Relaxed structures: Zr3C2O

In Zr3C2O, one O atom in 6 was replaced by N or F. All runs used one cell of 36 atoms, in which the atoms and the lattice relaxed.

Zr3C2O (C2/m), relaxed in PBEsol:
{"group": "C2/m", "cell": {"a": 5.677, "b": 9.83, "c": 5.687, "beta": 109.51}, "sites": [["C", "2a", 0, 0, 0], ["C", "2d", 0, 0.5, 0.5], ["C", "4g", 0, 0.334, 0], ["O", "4h", 0, 0.1659, 0.5], ["Zr", "4i", 0.2398, 0.5, 0.2441], ["Zr", "8j", 0.2491, 0.3375, 0.7611]]}

Zr3C2O (C2/m), relaxed in r2SCAN+rVV10:
{"group": "C2/m", "cell": {"a": 5.711, "b": 9.89, "c": 5.725, "beta": 109.48}, "sites": [["C", "2a", 0, 0, 0], ["C", "2d", 0, 0.5, 0.5], ["C", "4g", 0, 0.334, 0], ["O", "4h", 0, 0.1659, 0.5], ["Zr", "4i", 0.2387, 0.5, 0.2437], ["Zr", "8j", 0.249, 0.338, 0.7621]]}

Zr3C2O (C2/m), relaxed in HSE06:
{"group": "C2/m", "cell": {"a": 5.696, "b": 9.863, "c": 5.711, "beta": 109.49}, "sites": [["C", "2a", 0, 0, 0], ["C", "2d", 0, 0.5, 0.5], ["C", "4g", 0, 0.334, 0], ["O", "4h", 0, 0.1657, 0.5], ["Zr", "4i", 0.2382, 0.5, 0.2434], ["Zr", "8j", 0.249, 0.3382, 0.7627]]}

Zr3C2O (C2/m), relaxed in HSEsol:
{"group": "C2/m", "cell": {"a": 5.662, "b": 9.805, "c": 5.674, "beta": 109.49}, "sites": [["C", "2a", 0, 0, 0], ["C", "2d", 0, 0.5, 0.5], ["C", "4g", 0, 0.334, 0], ["O", "4h", 0, 0.1658, 0.5], ["Zr", "4i", 0.2392, 0.5, 0.2439], ["Zr", "8j", 0.2491, 0.3378, 0.7617]]}

N substituting for O in Zr3C2O (C2/m), 1 in 6, relaxed in r2SCAN:
36
Lattice="-0.9457 -4.9546 -5.4057 -0.9457 4.9546 -5.4057 7.6399 0 -5.4053" pbc="T T T"
O 4.779 -1.637 -13.511
O 4.795 1.644 -13.514
Zr 2.844 -1.612 -12.089
Zr 5.799 -0.004 -12.123
Zr 2.852 1.606 -12.096
C 0.974 -1.646 -10.813
C 6.69 -1.646 -10.809
C 3.832 0.004 -10.811
C 0.977 1.642 -10.8
C 6.688 1.642 -10.822
C 6.688 4.953 -10.805
Zr -0.888 -1.645 -9.496
Zr 4.821 -1.612 -9.534
Zr 1.866 -0.004 -9.499
Zr -0.914 1.599 -9.529
Zr 4.813 1.606 -9.526
O 2.886 -1.637 -8.111
C 0.012 0.013 -8.109
C 5.727 -0.005 -8.105
O 2.87 1.644 -8.108
O 0.012 3.291 -8.109
C 2.883 4.95 -8.111
Zr 0.989 -4.924 -6.751
Zr 0.913 -1.645 -6.721
Zr 6.662 -1.6 -6.686
Zr 3.882 0.017 -6.714
Zr 0.939 1.599 -6.688
Zr 6.705 1.61 -6.733
C 4.778 -1.642 -5.405
C 1.922 -0.001 -5.412
C 4.778 1.647 -5.405
Zr 2.894 -1.6 -4.125
Zr -0.019 0.031 -4.06
Zr 5.674 0.017 -4.097
Zr 2.851 1.61 -4.078
N 0.958 1.645 -2.703

N substituting for O in Zr3C2O (C2/m), 1 in 6, relaxed in PBEsol:
36
Lattice="-0.9385 -4.9143 -5.3577 -0.9385 4.9143 -5.3577 7.5777 0 -5.3566" pbc="T T T"
O 4.742 -1.628 -13.391
O 4.754 1.633 -13.394
Zr 2.824 -1.604 -11.99
Zr 5.743 -0.003 -12.019
Zr 2.832 1.6 -11.996
C 0.965 -1.632 -10.717
C 6.636 -1.632 -10.712
C 3.8 0.003 -10.715
C 0.967 1.629 -10.706
C 6.634 1.629 -10.724
C 6.633 4.914 -10.709
Zr -0.888 -1.635 -9.405
Zr 4.777 -1.604 -9.44
Zr 1.858 -0.003 -9.411
Zr -0.911 1.594 -9.436
Zr 4.769 1.6 -9.433
O 2.859 -1.628 -8.038
C 0.012 0.011 -8.036
C 5.681 -0.005 -8.033
O 2.846 1.633 -8.036
O 0.012 3.267 -8.036
C 2.859 4.91 -8.039
Zr 0.976 -4.887 -6.692
Zr 0.912 -1.635 -6.667
Zr 3.841 0.013 -6.658
Zr 6.65 1.603 -6.677
Zr 6.611 -1.595 -6.635
Zr 0.934 1.594 -6.636
C 4.739 -1.629 -5.357
C 1.906 -0.001 -5.363
C 4.739 1.633 -5.357
Zr 2.867 -1.595 -4.079
Zr 5.636 0.013 -4.056
Zr -0.014 0.027 -4.023
Zr 2.828 1.603 -4.037
N 0.95 1.633 -2.679

N substituting for O in Zr3C2O (C2/m), 1 in 6, relaxed in r2SCAN+rVV10:
36
Lattice="-0.9442 -4.9449 -5.3934 -0.9442 4.9449 -5.3934 7.6242 0 -5.3923" pbc="T T T"
O 4.769 -1.636 -13.48
O 4.784 1.642 -13.482
Zr 2.839 -1.611 -12.063
Zr 5.784 -0.004 -12.096
Zr 2.846 1.605 -12.071
C 0.971 -1.642 -10.789
C 6.676 -1.642 -10.783
C 3.824 0.004 -10.786
C 0.974 1.639 -10.775
C 6.674 1.639 -10.797
C 6.674 4.943 -10.779
Zr -0.889 -1.643 -9.472
Zr 4.809 -1.611 -9.509
Zr 1.864 -0.004 -9.476
Zr -0.914 1.599 -9.505
Zr 4.801 1.605 -9.501
O 2.879 -1.636 -8.092
C 0.012 0.013 -8.09
C 5.715 -0.005 -8.086
O 2.863 1.642 -8.09
O 0.012 3.285 -8.09
C 2.877 4.94 -8.092
Zr 0.985 -4.915 -6.736
Zr 0.913 -1.643 -6.707
Zr 6.649 -1.599 -6.673
Zr 3.871 0.016 -6.699
Zr 0.938 1.599 -6.675
Zr 6.69 1.609 -6.718
C 4.768 -1.639 -5.393
C 1.918 -0.001 -5.399
C 4.768 1.644 -5.393
Zr 2.887 -1.599 -4.112
Zr -0.018 0.03 -4.05
Zr 5.665 0.016 -4.086
Zr 2.846 1.609 -4.067
N 0.956 1.642 -2.697

N substituting for O in Zr3C2O (C2/m), 1 in 6, relaxed in HSE06:
36
Lattice="-0.9415 -4.9317 -5.3791 -0.9415 4.9317 -5.3791 7.6036 0 -5.3784" pbc="T T T"
O 4.756 -1.629 -13.445
O 4.773 1.635 -13.445
Zr 5.771 -0.005 -12.063
Zr 2.831 -1.605 -12.029
Zr 2.837 1.598 -12.037
C 0.969 -1.638 -10.761
C 6.659 -1.638 -10.754
C 3.814 0.005 -10.758
C 6.655 1.635 -10.77
C 6.656 4.929 -10.75
C 0.973 1.635 -10.746
Zr 4.797 -1.605 -9.486
Zr 1.856 -0.005 -9.453
Zr -0.911 1.592 -9.483
Zr 4.79 1.598 -9.479
Zr -0.884 -1.638 -9.448
O 2.872 -1.629 -8.071
C 0.012 0.014 -8.069
C 5.699 -0.005 -8.065
O 2.855 1.635 -8.07
O 0.012 3.275 -8.069
C 2.87 4.926 -8.071
Zr 0.984 -4.901 -6.719
Zr 0.908 -1.638 -6.689
Zr 6.631 -1.591 -6.653
Zr 3.863 0.018 -6.68
Zr 0.935 1.592 -6.655
Zr 6.673 1.603 -6.699
C 4.755 -1.635 -5.379
C 1.913 -0.002 -5.386
C 4.755 1.64 -5.379
Zr 2.879 -1.591 -4.104
Zr 5.648 0.018 -4.077
Zr 2.837 1.603 -4.058
Zr -0.018 0.031 -4.039
N 0.953 1.637 -2.689

N substituting for O in Zr3C2O (C2/m), 1 in 6, relaxed in HSEsol:
36
Lattice="-0.9362 -4.9034 -5.3453 -0.9362 4.9034 -5.3453 7.5589 0 -5.3442" pbc="T T T"
O 4.728 -1.621 -13.36
O 4.744 1.628 -13.361
Zr 2.816 -1.599 -11.959
Zr 5.732 -0.005 -11.989
Zr 2.823 1.593 -11.966
C 0.963 -1.628 -10.694
C 6.619 -1.628 -10.686
C 3.791 0.005 -10.69
C 0.966 1.625 -10.678
C 6.616 1.625 -10.702
C 6.616 4.901 -10.683
Zr -0.883 -1.63 -9.385
Zr 4.766 -1.599 -9.421
Zr 1.85 -0.005 -9.39
Zr -0.908 1.587 -9.418
Zr 4.759 1.593 -9.414
O 2.854 -1.621 -8.019
C 0.012 0.013 -8.018
C 5.665 -0.005 -8.014
O 2.838 1.628 -8.019
O 0.012 3.256 -8.018
C 2.853 4.898 -8.02
Zr 0.975 -4.874 -6.677
Zr 0.906 -1.63 -6.65
Zr 6.633 1.597 -6.66
Zr 6.594 -1.586 -6.616
Zr 3.835 0.017 -6.641
Zr 0.931 1.587 -6.618
C 1.902 -0.002 -5.352
C 4.727 -1.625 -5.345
C 4.727 1.63 -5.345
Zr 2.861 -1.586 -4.073
Zr -0.015 0.029 -4.013
Zr 5.619 0.017 -4.048
Zr 2.821 1.597 -4.029
N 0.948 1.629 -2.672

F substituting for O in Zr3C2O (C2/m), 1 in 6, relaxed in r2SCAN:
36
Lattice="-0.9459 -4.9705 -5.4245 -0.9459 4.9705 -5.4245 7.657 0 -5.4268" pbc="T T T"
O 4.804 -1.654 -13.565
O 4.804 1.652 -13.559
Zr 5.815 -0.001 -12.178
Zr 2.867 -1.598 -12.148
Zr 0.112 -0.067 -12.127
Zr 2.852 1.603 -12.133
C 6.707 -1.659 -10.862
C 3.843 -0.001 -10.85
C 0.98 -1.659 -10.839
Zr 4.82 -1.598 -9.553
Zr -0.959 -1.546 -9.6
Zr -0.898 1.615 -9.571
Zr 4.835 1.603 -9.568
Zr 1.872 -0.001 -9.523
C 2.878 -4.965 -8.135
O 2.883 -1.654 -8.136
C 0.015 -0.008 -8.137
C 5.754 0.006 -8.142
O 2.883 1.653 -8.142
Zr 3.884 -0.017 -6.755
Zr 6.665 -1.607 -6.72
Zr 0.988 -1.546 -6.674
Zr 0.928 1.615 -6.703
Zr 6.603 1.612 -6.667
C 1.921 -3.319 -5.432
C 4.789 -1.655 -5.426
C 1.927 0.011 -5.412
C 7.652 0.011 -5.44
C -0.945 1.652 -5.418
C 4.789 1.651 -5.426
Zr 2.976 1.612 -4.185
Zr 2.914 -1.607 -4.132
Zr -0.082 -0.067 -4.147
Zr 5.695 -0.017 -4.097
O 0.961 -1.644 -2.713
F 0.961 1.653 -2.713

F substituting for O in Zr3C2O (C2/m), 1 in 6, relaxed in PBEsol:
36
Lattice="-0.9377 -4.93 -5.3745 -0.9377 4.93 -5.3745 7.5939 0 -5.3774" pbc="T T T"
O 4.765 1.64 -13.435
Zr 5.759 -0.001 -12.07
Zr 2.849 -1.592 -12.045
Zr 0.105 -0.064 -12.02
Zr 2.834 1.596 -12.029
C 6.653 -1.645 -10.763
C 3.812 -0.002 -10.751
C 0.972 -1.645 -10.739
Zr 4.776 -1.592 -9.457
Zr -0.953 -1.541 -9.503
Zr 4.791 1.596 -9.472
Zr 1.866 -0.001 -9.431
C 2.855 -4.924 -8.06
O 2.861 -1.642 -8.062
C 0.015 -0.009 -8.062
C 5.708 0.006 -8.067
O 2.86 1.64 -8.067
O 5.701 3.288 -8.065
Zr 6.614 -1.601 -6.667
Zr 3.845 -0.017 -6.698
Zr 0.924 1.608 -6.65
Zr 0.983 -1.541 -6.621
Zr 6.553 1.605 -6.616
C 1.905 -3.292 -5.383
C 4.75 -1.641 -5.376
C 1.911 0.011 -5.362
C 7.589 0.011 -5.391
C -0.936 1.638 -5.367
C 4.75 1.637 -5.376
Zr 0.044 -3.322 -4.1
Zr 2.886 -1.601 -4.086
Zr -0.074 -0.064 -4.104
Zr 5.655 -0.017 -4.055
Zr 2.947 1.605 -4.137
O 0.953 -1.632 -2.688
F 0.953 1.64 -2.688

F substituting for O in Zr3C2O (C2/m), 1 in 6, relaxed in r2SCAN+rVV10:
36
Lattice="-0.9439 -4.9601 -5.4109 -0.9439 4.9601 -5.4109 7.6395 0 -5.4129" pbc="T T T"
O 4.792 1.65 -13.525
Zr 2.861 -1.596 -12.12
Zr 0.108 -0.065 -12.099
Zr 5.799 -0.001 -12.148
Zr 2.847 1.602 -12.105
C 0.977 -1.656 -10.812
C 6.692 -1.656 -10.834
C 3.834 -0.001 -10.823
Zr -0.957 -1.546 -9.572
Zr 4.807 -1.596 -9.526
Zr 1.87 -0.001 -9.498
Zr -0.897 1.613 -9.544
Zr 4.822 1.602 -9.541
C 2.871 -4.954 -8.114
O 2.877 -1.652 -8.116
C 0.015 -0.008 -8.117
C 5.742 0.006 -8.121
O 2.877 1.65 -8.121
O 5.736 3.309 -8.119
Zr 6.651 -1.606 -6.705
Zr 0.986 -1.546 -6.661
Zr 3.873 -0.017 -6.74
Zr 0.927 1.613 -6.689
Zr 6.59 1.61 -6.654
C 1.916 -3.311 -5.418
C 4.778 -1.652 -5.412
C 1.922 0.011 -5.398
C 7.635 0.011 -5.426
C -0.943 1.649 -5.404
C 4.778 1.648 -5.412
Zr 2.967 1.61 -4.171
Zr 2.906 -1.606 -4.119
Zr -0.079 -0.065 -4.134
Zr 5.684 -0.017 -4.085
O 0.959 -1.642 -2.706
F 0.959 1.652 -2.706

F substituting for O in Zr3C2O (C2/m), 1 in 6, relaxed in HSE06:
36
Lattice="-0.9413 -4.9478 -5.3987 -0.9413 4.9478 -5.3987 7.6208 0 -5.4012" pbc="T T T"
O 4.781 1.645 -13.495
Zr 2.854 -1.591 -12.09
Zr 0.113 -0.067 -12.068
Zr 5.787 -0.001 -12.12
Zr 2.839 1.595 -12.076
C 0.975 -1.652 -10.787
C 6.675 -1.652 -10.812
C 3.825 -0.002 -10.799
Zr -0.954 -1.538 -9.556
Zr 4.797 -1.591 -9.508
Zr 1.863 -0.001 -9.478
Zr -0.894 1.606 -9.526
Zr 4.812 1.595 -9.523
C 2.865 -4.941 -8.096
O 2.87 -1.646 -8.097
C 0.015 -0.008 -8.098
C 5.727 0.006 -8.104
O 2.87 1.645 -8.103
O 5.723 3.302 -8.102
Zr 6.634 -1.598 -6.687
Zr 3.866 -0.017 -6.723
Zr 0.925 1.606 -6.671
Zr 0.984 -1.538 -6.641
Zr 6.571 1.604 -6.635
C 1.912 -3.304 -5.406
C 4.767 -1.648 -5.4
C 1.918 0.012 -5.386
C 7.615 0.012 -5.415
C -0.941 1.644 -5.392
C 4.767 1.643 -5.4
Zr 2.963 1.604 -4.166
Zr 2.899 -1.598 -4.113
Zr -0.083 -0.067 -4.129
Zr 5.668 -0.017 -4.078
O 0.956 -1.635 -2.7
F 0.956 1.644 -2.7

F substituting for O in Zr3C2O (C2/m), 1 in 6, relaxed in HSEsol:
36
Lattice="-0.9364 -4.9186 -5.3616 -0.9364 4.9186 -5.3616 7.5733 0 -5.3627" pbc="T T T"
O 4.75 1.637 -13.401
Zr 2.837 -1.585 -12.013
Zr 0.104 -0.064 -11.989
Zr 5.745 -0.001 -12.037
Zr 2.823 1.59 -11.998
C 0.967 -1.641 -10.713
C 6.633 -1.641 -10.735
C 3.8 -0.002 -10.724
Zr -0.951 -1.534 -9.483
Zr -0.893 1.601 -9.453
Zr 4.764 -1.585 -9.435
Zr 1.856 -0.001 -9.41
Zr 4.778 1.59 -9.45
C 2.846 -4.912 -8.04
O 2.852 -1.638 -8.041
C 0.014 -0.008 -8.043
C 5.691 0.007 -8.047
O 2.851 1.637 -8.047
O 5.685 3.28 -8.045
Zr 3.836 -0.017 -6.678
Zr 6.596 -1.593 -6.646
Zr 0.978 -1.534 -6.602
Zr 0.921 1.601 -6.632
Zr 6.533 1.598 -6.595
C 1.899 -3.284 -5.369
C 4.737 -1.638 -5.362
C 7.569 0.011 -5.376
C -0.936 1.634 -5.355
C 4.737 1.634 -5.362
C 1.905 0.011 -5.349
Zr 2.878 -1.593 -4.079
Zr -0.077 -0.064 -4.096
Zr 2.94 1.598 -4.13
Zr 5.637 -0.017 -4.046
O 0.95 -1.628 -2.681
F 0.95 1.634 -2.681
